Relaxed structures: La0.5Y0.5Al0.25Ga0.75O3/LaAlO3 on LaAlO3(001)

Each layer is strained to the substrate's lattice, and an alloy is one ordered cell. In a superlattice, the layers' middles were held while the interfaces relaxed.

Bulk La0.5Y0.5Al0.25Ga0.75O3, strained in its (001) plane, started from a⁻a⁻c⁺ tilts (La0.5Y0.5Al0.25Ga0.75O3), relaxed in r2SCAN:
{"group": "P-1", "cell": {"a": 5.363, "b": 5.363, "c": 7.725, "alpha": 90.03, "beta": 90.2, "gamma": 90.0}, "sites": [["Al", "1a", 0, 0, 0], ["Ga", "1b", 0, 0, 0.5], ["Ga", "1e", 0.5, 0.5, 0], ["Ga", "1h", 0.5, 0.5, 0.5], ["La", "2i", 0.4934, 0.0326, 0.2483], ["O", "2i", 0.0671, 0.032, 0.7565], ["O", "2i", 0.2037, 0.2959, 0.4506], ["O", "2i", 0.2046, 0.2869, 0.0466], ["O", "2i", 0.2757, 0.7855, 0.0367], ["O", "2i", 0.2863, 0.7867, 0.4606], ["O", "2i", 0.407, 0.5003, 0.7509], ["Y", "2i", 0.0119, 0.5444, 0.2466]]}

Bulk La0.5Y0.5Al0.25Ga0.75O3, strained in its (001) plane, started from a⁻a⁻c⁻ tilts (La0.5Y0.5Al0.25Ga0.75O3), relaxed in r2SCAN:
{"group": "P-1", "cell": {"a": 5.363, "b": 5.363, "c": 7.725, "alpha": 90.03, "beta": 90.2, "gamma": 90.0}, "sites": [["Al", "1a", 0, 0, 0], ["Ga", "1b", 0, 0, 0.5], ["Ga", "1e", 0.5, 0.5, 0], ["Ga", "1h", 0.5, 0.5, 0.5], ["La", "2i", 0.4934, 0.0326, 0.2483], ["O", "2i", 0.0671, 0.032, 0.7565], ["O", "2i", 0.2037, 0.2959, 0.4505], ["O", "2i", 0.2046, 0.2869, 0.0466], ["O", "2i", 0.2757, 0.7855, 0.0367], ["O", "2i", 0.2863, 0.7867, 0.4606], ["O", "2i", 0.4069, 0.5003, 0.751], ["Y", "2i", 0.0119, 0.5444, 0.2465]]}

A superlattice of the two layers (16 Al, 8 Ga, 18 La, 72 O and 6 Y atoms), relaxed in r2SCAN:
120
Lattice="5.363 0 0 0 5.363 0 0.0732 0.0099 45.8624" pbc="T T T"
Al 2.668 2.646 0.034
Al 0.031 5.329 0.034
O 3.969 1.257 0.231
O 4.164 3.869 0.308
O 0.324 0.152 1.905
Y 5.337 2.461 1.911
O 2.248 2.666 1.903
La 2.718 5.224 1.89
O 4.296 3.764 3.481
O 3.824 1.131 3.573
Ga 2.703 2.689 3.848
Ga 0.007 0 3.864
O 1.567 4.237 4.136
O 1.092 1.609 4.218
La 2.663 0.181 5.798
O 3.195 2.685 5.799
Y 0.08 2.922 5.817
O 5.029 5.193 5.841
O 1.123 1.542 7.365
O 1.504 4.216 7.441
Al 0.027 0.004 7.725
Ga 2.708 2.685 7.725
O 3.912 1.154 8.009
O 4.294 3.828 8.085
O 0.393 0.176 9.606
Y 5.333 2.448 9.63
O 2.216 2.688 9.649
La 2.75 5.193 9.643
O 4.309 3.781 11.205
O 3.866 1.149 11.283
Ga 0.04 0.005 11.587
Ga 2.721 2.687 11.587
O 1.577 4.225 11.892
O 1.134 1.593 11.969
La 2.693 0.181 13.532
O 3.227 2.686 13.526
Y 0.11 2.926 13.545
O 5.05 5.198 13.569
O 1.147 1.546 15.09
O 1.532 4.221 15.168
Al 0.051 0.007 15.449
Ga 2.735 2.687 15.45
O 3.937 1.155 15.733
O 4.322 3.83 15.812
O 0.413 0.18 17.329
Y 5.362 2.449 17.356
O 2.247 2.687 17.372
La 2.777 5.19 17.372
O 3.876 1.138 19.031
O 4.349 3.765 18.952
Ga 0.071 0.008 19.302
Ga 2.737 2.682 19.319
O 1.618 4.242 19.59
O 1.144 1.609 19.683
La 2.723 0.144 21.272
O 3.19 2.71 21.259
Y 0.1 2.908 21.251
O 5.116 5.222 21.257
O 1.276 1.505 22.85
O 1.47 4.117 22.929
Al 0.047 0.043 23.124
Al 2.769 2.724 23.123
O 3.993 1.278 23.329
O 4.164 3.974 23.359
O 0.317 0.057 25.013
La 0.064 2.686 25.015
O 2.514 2.684 25.018
La 2.769 5.363 25.053
O 4.115 1.373 26.778
O 4.08 4.055 26.76
Al 0.083 0.017 26.921
Al 2.748 2.69 26.92
O 1.438 1.332 27.091
O 1.395 4.016 27.066
La 2.751 0.007 28.823
O 5.238 0.006 28.816
La 0.078 2.691 28.816
O 2.954 2.703 28.815
O 1.412 1.353 30.576
O 1.416 4.034 30.576
Al 0.073 0.01 30.712
Al 2.755 2.691 30.712
O 4.093 1.349 30.849
O 4.097 4.03 30.849
O 0.263 0.01 32.606
La 2.759 0.009 32.606
La 0.069 2.69 32.606
O 2.565 2.692 32.606
O 4.093 1.349 34.363
O 4.097 4.03 34.363
Al 0.073 0.01 34.5
Al 2.755 2.691 34.5
O 1.412 1.353 34.637
O 1.416 4.034 34.637
La 2.75 0.011 36.394
O 5.247 0.01 36.394
La 0.078 2.692 36.394
O 2.944 2.691 36.394
O 1.399 1.364 38.146
O 1.43 4.046 38.155
Al 0.076 0.01 38.292
Al 2.753 2.689 38.292
O 4.081 1.334 38.43
O 4.111 4.016 38.436
O 0.276 0.017 40.192
La 2.761 0.008 40.184
La 0.068 2.688 40.192
O 2.553 2.676 40.193
O 4.125 1.375 41.946
O 4.064 4.06 41.919
Al 2.763 2.688 42.093
Al 0.067 5.364 42.092
O 1.387 4.001 42.235
O 1.44 1.319 42.256
La 2.744 0.011 43.963
La 0.085 2.689 44.001
O 2.998 2.7 43.997
O 5.195 5.328 44.002
O 1.349 1.408 45.661
O 1.52 4.105 45.69
